Relaxed structures from a DFT study of SiH3CH2CHCH2 adsorbed on Si-terminated MnP-type RhSi(011) (axes b < a < c)

They can include metastable forms and reference structures, such as a clean host or a free molecule. Learned potentials proposed many of the starting structures, and made any amorphous part.

A slab (C3H8Rh48Si49), relaxed in rev-vdW-DF2 with the first 48 atoms held:
108
Lattice="13.2151 0 0 -5.5688 11.9845 0 0 0 25" pbc="T T F"
Si 12.645 1.027 6
Si 5.431 1.414 6
Si 7.949 4.023 6
Si 0.735 4.41 6
Si 3.253 7.019 6
Si 9.255 7.406 6
Si -1.443 10.016 6
Si 4.559 10.403 6
Rh 10.353 0.718 6.726
Rh 1.421 2.201 6.726
Rh 5.657 3.714 6.726
Rh 9.94 5.197 6.726
Rh 0.961 6.71 6.726
Rh 5.244 8.194 6.726
Rh -3.735 9.707 6.726
Rh 0.548 11.19 6.726
Rh 3.475 0.243 6.992
Rh 7.711 1.756 6.992
Rh -1.221 3.239 6.992
Rh 3.015 4.752 6.992
Rh 7.298 6.235 6.992
Rh -1.681 7.748 6.992
Rh 2.602 9.231 6.992
Rh 6.838 10.744 6.992
Si 3.701 2.543 7.718
Si 9.702 2.93 7.718
Si -0.995 5.539 7.718
Si 5.006 5.926 7.718
Si 7.524 8.535 7.718
Si 0.31 8.922 7.718
Si 2.828 11.531 7.718
Si -4.386 11.918 7.718
Si 0.161 2.173 8.795
Si 6.162 2.559 8.795
Si 8.68 5.169 8.795
Si 1.466 5.556 8.795
Si 3.984 8.165 8.795
Si -3.23 8.552 8.795
Si -0.712 11.161 8.795
Si 5.289 11.548 8.795
Rh 6.848 0.35 9.521
Rh 11.084 1.863 9.521
Rh 2.152 3.346 9.521
Rh 6.388 4.859 9.521
Rh -2.544 6.343 9.521
Rh 1.692 7.856 9.521
Rh 5.975 9.339 9.521
Rh -3.004 10.852 9.521
Rh 4.227 1.391 9.724
Rh 8.441 2.923 9.721
Rh -0.475 4.392 9.732
Rh 3.744 5.915 9.731
Rh 8.045 7.385 9.734
Rh 3.355 10.384 9.718
Rh 7.569 11.909 9.733
Rh -0.927 8.947 9.78
Si 9.121 0.71 10.468
Si 1.93 1.087 10.473
Si 4.43 3.7 10.475
Si 10.447 4.073 10.483
Si -0.262 6.7 10.484
Si 5.752 7.071 10.483
Si 8.241 9.69 10.481
Si 1.078 10.093 10.494
Si -2.421 9.758 11.648
Si 5.656 0.415 11.692
Si 11.692 0.79 11.671
Si 0.915 3.462 11.663
Si 7.01 3.785 11.66
Si 9.427 6.443 11.661
Si 2.305 6.783 11.664
Si 4.724 9.431 11.655
Rh 3.307 0.166 12.236
Rh 7.713 1.576 12.22
Rh 2.409 9.166 12.218
Rh -1.387 3.153 12.259
Rh 3.017 4.569 12.256
Rh 7.132 6.157 12.273
Rh -1.694 7.538 12.251
Rh 6.82 10.556 12.256
Rh 0.708 1.172 12.493
Rh 5.02 2.621 12.485
Rh 9.231 4.154 12.501
Rh 0.323 5.631 12.506
Rh 4.527 7.149 12.496
Rh 8.826 8.627 12.511
Rh 4.128 11.6 12.457
Rh -0.272 10.113 12.565
Si 2.716 2.338 13.027
Si 5.241 4.929 13.041
Si -1.985 5.318 13.041
Si -4.186 10.96 13.009
Si 9.91 1.921 13.056
Si 0.558 7.939 13.065
Si 6.516 8.332 13.053
Si 1.871 11.324 13.24
H -0.901 11.749 14.615
H -3.161 8.353 14.685
C -0.279 10.844 14.664
C 1.159 11.22 14.991
H -3.506 10.679 15.26
H 1.682 10.399 15.509
H 6.822 0.158 15.587
H -0.315 8.882 15.627
Si -2.729 9.437 15.636
C -0.882 9.832 15.636
H -0.719 10.25 16.655
H -3.142 9.058 17.023

A slab (C3H8Rh48Si49), relaxed in rev-vdW-DF2 with the first 48 atoms held:
108
Lattice="13.2151 0 0 -5.5688 11.9845 0 0 0 25" pbc="T T F"
Si 12.645 1.027 6
Si 5.431 1.414 6
Si 7.949 4.023 6
Si 0.735 4.41 6
Si 3.253 7.019 6
Si 9.255 7.406 6
Si -1.443 10.016 6
Si 4.559 10.403 6
Rh 10.353 0.718 6.726
Rh 1.421 2.201 6.726
Rh 5.657 3.714 6.726
Rh 9.94 5.197 6.726
Rh 0.961 6.71 6.726
Rh 5.244 8.194 6.726
Rh -3.735 9.707 6.726
Rh 0.548 11.19 6.726
Rh 3.475 0.243 6.992
Rh 7.711 1.756 6.992
Rh -1.221 3.239 6.992
Rh 3.015 4.752 6.992
Rh 7.298 6.235 6.992
Rh -1.681 7.748 6.992
Rh 2.602 9.231 6.992
Rh 6.838 10.744 6.992
Si 3.701 2.543 7.718
Si 9.702 2.93 7.718
Si -0.995 5.539 7.718
Si 5.006 5.926 7.718
Si 7.524 8.535 7.718
Si 0.31 8.922 7.718
Si 2.828 11.531 7.718
Si -4.386 11.918 7.718
Si 0.161 2.173 8.795
Si 6.162 2.559 8.795
Si 8.68 5.169 8.795
Si 1.466 5.556 8.795
Si 3.984 8.165 8.795
Si -3.23 8.552 8.795
Si -0.712 11.161 8.795
Si 5.289 11.548 8.795
Rh 6.848 0.35 9.521
Rh 11.084 1.863 9.521
Rh 2.152 3.346 9.521
Rh 6.388 4.859 9.521
Rh -2.544 6.343 9.521
Rh 1.692 7.856 9.521
Rh 5.975 9.339 9.521
Rh -3.004 10.852 9.521
Rh 4.23 1.395 9.727
Rh -0.47 4.391 9.729
Rh 3.747 5.915 9.734
Rh 8.046 7.388 9.734
Rh -0.95 8.914 9.731
Rh 3.351 10.38 9.72
Rh 7.569 11.908 9.733
Rh 8.44 2.913 9.772
Si 9.105 0.699 10.485
Si 1.935 1.084 10.473
Si 4.431 3.7 10.481
Si 10.464 4.081 10.463
Si -0.263 6.701 10.489
Si 5.755 7.074 10.484
Si 8.25 9.696 10.483
Si 1.07 10.076 10.477
Si 7.01 3.807 11.648
Si 5.673 0.413 11.663
Si 11.706 0.788 11.662
Si 0.925 3.463 11.664
Si 9.443 6.466 11.667
Si 2.316 6.786 11.67
Si 4.736 9.452 11.657
Si -2.389 9.774 11.659
Rh 3.331 0.167 12.241
Rh 2.433 9.151 12.241
Rh -1.375 3.156 12.254
Rh 3.022 4.571 12.265
Rh 7.144 6.165 12.275
Rh -1.675 7.567 12.266
Rh 6.833 10.572 12.26
Rh 7.637 1.604 12.387
Rh -0.168 10.135 12.45
Rh 0.724 1.164 12.492
Rh 5.027 2.639 12.498
Rh 9.243 4.156 12.465
Rh 0.33 5.637 12.508
Rh 4.543 7.162 12.502
Rh 8.838 8.64 12.507
Rh 4.106 11.617 12.467
Si 9.947 1.927 13.015
Si 2.722 2.335 13.029
Si 5.238 4.955 13.042
Si -1.979 5.334 13.029
Si 6.534 8.343 13.042
Si -4.141 10.945 13.039
Si 0.557 7.949 13.069
Si 1.83 11.276 13.287
H 5.862 1.676 14.448
C 6.959 1.516 14.517
H 7.599 3.584 14.825
C 7.196 0.079 14.997
C 7.588 2.613 15.354
H 8.163 0 15.525
H 8.64 2.374 15.591
H 0.833 11.664 15.647
H 5.226 3.281 16.624
Si 6.628 2.895 16.971
H 6.591 1.656 17.802
H 7.262 3.995 17.757

A slab (C3H8Rh48Si49), relaxed in rev-vdW-DF2 with the first 48 atoms held:
108
Lattice="13.2151 0 0 -5.5688 11.9845 0 0 0 25" pbc="T T F"
Si 12.645 1.027 6
Si 5.431 1.414 6
Si 7.949 4.023 6
Si 0.735 4.41 6
Si 3.253 7.019 6
Si 9.255 7.406 6
Si -1.443 10.016 6
Si 4.559 10.403 6
Rh 10.353 0.718 6.726
Rh 1.421 2.201 6.726
Rh 5.657 3.714 6.726
Rh 9.94 5.197 6.726
Rh 0.961 6.71 6.726
Rh 5.244 8.194 6.726
Rh -3.735 9.707 6.726
Rh 0.548 11.19 6.726
Rh 3.475 0.243 6.992
Rh 7.711 1.756 6.992
Rh -1.221 3.239 6.992
Rh 3.015 4.752 6.992
Rh 7.298 6.235 6.992
Rh -1.681 7.748 6.992
Rh 2.602 9.231 6.992
Rh 6.838 10.744 6.992
Si 3.701 2.543 7.718
Si 9.702 2.93 7.718
Si -0.995 5.539 7.718
Si 5.006 5.926 7.718
Si 7.524 8.535 7.718
Si 0.31 8.922 7.718
Si 2.828 11.531 7.718
Si -4.386 11.918 7.718
Si 0.161 2.173 8.795
Si 6.162 2.559 8.795
Si 8.68 5.169 8.795
Si 1.466 5.556 8.795
Si 3.984 8.165 8.795
Si -3.23 8.552 8.795
Si -0.712 11.161 8.795
Si 5.289 11.548 8.795
Rh 6.848 0.35 9.521
Rh 11.084 1.863 9.521
Rh 2.152 3.346 9.521
Rh 6.388 4.859 9.521
Rh -2.544 6.343 9.521
Rh 1.692 7.856 9.521
Rh 5.975 9.339 9.521
Rh -3.004 10.852 9.521
Rh 4.231 1.394 9.733
Rh 8.439 2.942 9.661
Rh -0.483 4.385 9.746
Rh 3.745 5.92 9.726
Rh 8.053 7.387 9.739
Rh -0.949 8.911 9.733
Rh 3.335 10.356 9.708
Rh 7.567 11.92 9.726
Si 9.132 0.725 10.355
Si 1.931 1.085 10.48
Si 4.425 3.708 10.465
Si 10.443 4.053 10.535
Si -0.267 6.7 10.493
Si 5.76 7.062 10.486
Si 8.262 9.703 10.467
Si 1.024 10.084 10.569
Si 7.03 3.826 11.639
Si 4.738 9.387 11.633
Si 5.671 0.437 11.715
Si 0.881 3.47 11.68
Si 9.459 6.431 11.687
Si 2.315 6.808 11.669
Si -2.303 9.803 11.695
Si 11.64 0.848 11.759
Rh 7.718 1.611 12.013
Rh 3.011 4.582 12.242
Rh 6.833 10.567 12.218
Rh 3.332 0.186 12.261
Rh -1.401 3.147 12.323
Rh 7.154 6.17 12.281
Rh -1.662 7.587 12.281
Rh 2.434 9.174 12.274
Rh 4.138 11.563 12.257
Rh 0.711 1.168 12.496
Rh 5.026 2.645 12.47
Rh 9.228 4.12 12.547
Rh 0.323 5.654 12.517
Rh 4.548 7.151 12.513
Rh 8.859 8.639 12.479
Rh -0.088 10.239 12.691
Si 2.714 2.356 13.023
Si 5.249 4.937 13.033
Si 6.557 8.348 13.037
Si -4.144 10.944 12.994
Si -1.989 5.315 13.09
Si 0.574 7.962 13.08
Si 1.991 11.489 13.27
Si 9.697 1.798 13.375
H -0.36 10.365 14.739
C 7.831 0.275 15.033
C 9.226 0.986 15.106
H 7.061 1.07 15.07
H 10.014 0.251 15.349
H 9.223 1.74 15.913
H 2.607 10.329 16.009
Si 0.146 10.726 16.145
C 1.973 11.225 16.134
H -0.694 11.88 16.587
H -0.109 9.539 17.014
H 2.197 11.629 17.14

A slab (C3H8Rh48Si49), relaxed in rev-vdW-DF2 with the first 48 atoms held:
108
Lattice="13.2151 0 0 -5.5688 11.9845 0 0 0 25" pbc="T T F"
Si 12.645 1.027 6
Si 5.431 1.414 6
Si 7.949 4.023 6
Si 0.735 4.41 6
Si 3.253 7.019 6
Si 9.255 7.406 6
Si -1.443 10.016 6
Si 4.559 10.403 6
Rh 10.353 0.718 6.726
Rh 1.421 2.201 6.726
Rh 5.657 3.714 6.726
Rh 9.94 5.197 6.726
Rh 0.961 6.71 6.726
Rh 5.244 8.194 6.726
Rh -3.735 9.707 6.726
Rh 0.548 11.19 6.726
Rh 3.475 0.243 6.992
Rh 7.711 1.756 6.992
Rh -1.221 3.239 6.992
Rh 3.015 4.752 6.992
Rh 7.298 6.235 6.992
Rh -1.681 7.748 6.992
Rh 2.602 9.231 6.992
Rh 6.838 10.744 6.992
Si 3.701 2.543 7.718
Si 9.702 2.93 7.718
Si -0.995 5.539 7.718
Si 5.006 5.926 7.718
Si 7.524 8.535 7.718
Si 0.31 8.922 7.718
Si 2.828 11.531 7.718
Si -4.386 11.918 7.718
Si 0.161 2.173 8.795
Si 6.162 2.559 8.795
Si 8.68 5.169 8.795
Si 1.466 5.556 8.795
Si 3.984 8.165 8.795
Si -3.23 8.552 8.795
Si -0.712 11.161 8.795
Si 5.289 11.548 8.795
Rh 6.848 0.35 9.521
Rh 11.084 1.863 9.521
Rh 2.152 3.346 9.521
Rh 6.388 4.859 9.521
Rh -2.544 6.343 9.521
Rh 1.692 7.856 9.521
Rh 5.975 9.339 9.521
Rh -3.004 10.852 9.521
Rh 8.436 2.922 9.727
Rh -0.473 4.391 9.731
Rh 3.744 5.922 9.72
Rh 8.048 7.389 9.722
Rh -0.951 8.912 9.733
Rh 3.351 10.383 9.731
Rh 7.569 11.906 9.733
Rh 4.24 1.427 9.777
Si 9.127 0.708 10.475
Si 1.928 1.088 10.48
Si 4.438 3.733 10.496
Si 10.446 4.079 10.473
Si -0.27 6.699 10.481
Si 5.757 7.075 10.473
Si 8.248 9.694 10.488
Si 1.058 10.064 10.478
Si 5.609 0.423 11.648
Si 11.707 0.788 11.665
Si 0.919 3.456 11.661
Si 6.956 3.82 11.683
Si 9.431 6.459 11.661
Si 2.305 6.765 11.656
Si 4.749 9.448 11.671
Si -2.388 9.773 11.668
Rh 7.704 1.568 12.238
Rh 3.038 4.554 12.23
Rh 7.134 6.166 12.23
Rh 3.3 0.153 12.252
Rh -1.387 3.164 12.253
Rh -1.682 7.566 12.266
Rh 2.443 9.145 12.25
Rh 6.833 10.561 12.27
Rh 0.712 1.167 12.498
Rh 9.218 4.16 12.485
Rh 0.316 5.624 12.497
Rh 4.521 7.145 12.461
Rh 8.833 8.629 12.504
Rh -0.156 10.141 12.505
Rh 4.141 11.626 12.499
Rh 5.043 2.554 12.551
Si 9.93 1.953 13.021
Si 2.702 2.354 13.049
Si -1.997 5.334 13.037
Si 0.549 7.928 13.043
Si 1.849 11.313 13.033
Si 6.523 8.308 13.06
Si -4.157 10.932 13.052
Si 5.216 4.987 13.255
H 6.878 2.754 14.499
C 5.796 2.898 14.627
H 5.195 0.81 14.899
C 5.478 4.32 15.017
C 5.164 1.783 15.42
H 4.523 4.398 15.562
H 6.274 4.832 15.579
H 4.107 1.994 15.654
H 7.544 1.199 16.715
Si 6.13 1.544 17.048
H 5.519 0.437 17.84
H 6.113 2.801 17.851

A slab (C3H8Rh48Si49), relaxed in rev-vdW-DF2 with the first 48 atoms held:
108
Lattice="13.2151 0 0 -5.5688 11.9845 0 0 0 25" pbc="T T F"
Si 12.645 1.027 6
Si 5.431 1.414 6
Si 7.949 4.023 6
Si 0.735 4.41 6
Si 3.253 7.019 6
Si 9.255 7.406 6
Si -1.443 10.016 6
Si 4.559 10.403 6
Rh 10.353 0.718 6.726
Rh 1.421 2.201 6.726
Rh 5.657 3.714 6.726
Rh 9.94 5.197 6.726
Rh 0.961 6.71 6.726
Rh 5.244 8.194 6.726
Rh -3.735 9.707 6.726
Rh 0.548 11.19 6.726
Rh 3.475 0.243 6.992
Rh 7.711 1.756 6.992
Rh -1.221 3.239 6.992
Rh 3.015 4.752 6.992
Rh 7.298 6.235 6.992
Rh -1.681 7.748 6.992
Rh 2.602 9.231 6.992
Rh 6.838 10.744 6.992
Si 3.701 2.543 7.718
Si 9.702 2.93 7.718
Si -0.995 5.539 7.718
Si 5.006 5.926 7.718
Si 7.524 8.535 7.718
Si 0.31 8.922 7.718
Si 2.828 11.531 7.718
Si -4.386 11.918 7.718
Si 0.161 2.173 8.795
Si 6.162 2.559 8.795
Si 8.68 5.169 8.795
Si 1.466 5.556 8.795
Si 3.984 8.165 8.795
Si -3.23 8.552 8.795
Si -0.712 11.161 8.795
Si 5.289 11.548 8.795
Rh 6.848 0.35 9.521
Rh 11.084 1.863 9.521
Rh 2.152 3.346 9.521
Rh 6.388 4.859 9.521
Rh -2.544 6.343 9.521
Rh 1.692 7.856 9.521
Rh 5.975 9.339 9.521
Rh -3.004 10.852 9.521
Rh 4.225 1.39 9.726
Rh 8.441 2.922 9.723
Rh -0.475 4.392 9.734
Rh 3.744 5.916 9.731
Rh 8.047 7.387 9.732
Rh 3.357 10.383 9.715
Rh 7.568 11.909 9.732
Rh -0.929 8.942 9.782
Si 9.121 0.709 10.47
Si 1.927 1.084 10.478
Si 4.43 3.7 10.474
Si 10.448 4.076 10.487
Si -0.268 6.703 10.492
Si 5.753 7.071 10.479
Si 8.243 9.694 10.478
Si 1.083 10.094 10.481
Si 5.66 0.425 11.679
Si 11.698 0.796 11.672
Si 0.911 3.459 11.666
Si 7.014 3.782 11.66
Si 9.437 6.448 11.669
Si 2.301 6.782 11.665
Si 4.727 9.434 11.652
Si -2.425 9.752 11.656
Rh 3.306 0.154 12.238
Rh 7.71 1.57 12.223
Rh 2.413 9.161 12.21
Rh -1.388 3.156 12.269
Rh 3.017 4.568 12.251
Rh 7.133 6.155 12.264
Rh -1.69 7.549 12.279
Rh 6.823 10.562 12.251
Rh 0.715 1.163 12.503
Rh 5.02 2.621 12.487
Rh 9.233 4.155 12.503
Rh 0.322 5.632 12.506
Rh 4.527 7.149 12.492
Rh 8.82 8.624 12.505
Rh -0.253 10.138 12.516
Rh 4.133 11.602 12.456
Si 9.908 1.926 13.049
Si 2.717 2.337 13.019
Si 5.242 4.931 13.036
Si 6.516 8.33 13.042
Si -4.178 10.936 13.035
Si -1.988 5.327 13.055
Si 0.557 7.946 13.072
Si 1.876 11.31 13.249
C -0.275 10.95 14.555
H -0.904 11.848 14.578
H -0.787 10.105 15.037
C 1.137 11.243 15.016
H 6.668 1.411 15.329
H 1.578 10.335 15.47
H 9.659 0.612 15.685
C 6.87 0.492 15.91
H 6.12 0.47 16.724
Si 8.572 0.624 16.715
H 8.682 1.883 17.509
H 3.219 11.435 17.615
